Relaxed surfaces of Cs2Au3 (Immm)

Miller indices refer to the conventional cell with roughly a = 5.0 Å, b = 5.6 Å, c = 11.2 Å. A slab's termination, or an adsorbate's site, needn't be the most stable one. Unless it was free, the lattice is the bulk crystal's, which may come from another functional.

A (011) slab (9 Au and 6 Cs atoms), relaxed in r2SCAN+rVV10:
15
Lattice="5.0723 0 0 2.5362 6.1439 0 0 0 29.171" pbc="T T F"
Cs 2.385 4.866 7.603
Au 1.941 1.652 8.779
Au 4.498 1.99 9.081
Cs 5.359 5.346 11.016
Au 2.87 3.018 11.05
Cs 5.365 1.606 12.966
Au 2.775 4.231 13.429
Au 5.315 4.883 14.599
Au 2.775 5.534 15.768
Cs 2.829 2.016 16.231
Au 0.333 0.604 18.147
Cs 5.359 4.419 18.182
Au 1.962 1.632 20.116
Au 4.477 1.97 20.418
Cs 2.385 4.9 21.594

A (100) slab (18 Au and 12 Cs atoms), relaxed in r2SCAN+rVV10:
30
Lattice="5.4897 0 0 0 10.9933 0 0 0 29.0608" pbc="T T F"
Cs 2.745 2.225 7.66
Cs 2.745 8.768 7.66
Au 0 0 8.311
Au 1.355 5.497 8.356
Au 4.134 5.497 8.356
Cs 0 3.26 10.649
Cs 0 7.733 10.649
Au 1.397 0 10.785
Au 4.093 0 10.785
Au 2.745 5.497 10.821
Cs 2.745 2.196 13.239
Cs 2.745 8.798 13.239
Au 0 0 13.262
Au 1.367 5.497 13.302
Au 4.123 5.497 13.302
Au 1.378 0 15.759
Au 4.111 0 15.759
Cs 0 3.301 15.822
Au 2.745 5.497 15.799
Cs 0 7.692 15.822
Au 0 0 18.24
Au 1.348 5.497 18.275
Au 4.142 5.497 18.275
Cs 2.745 2.237 18.412
Cs 2.745 8.756 18.412
Au 1.389 0 20.705
Au 4.1 0 20.705
Au 2.745 5.497 20.75
Cs 0 3.271 21.401
Cs 0 7.722 21.401
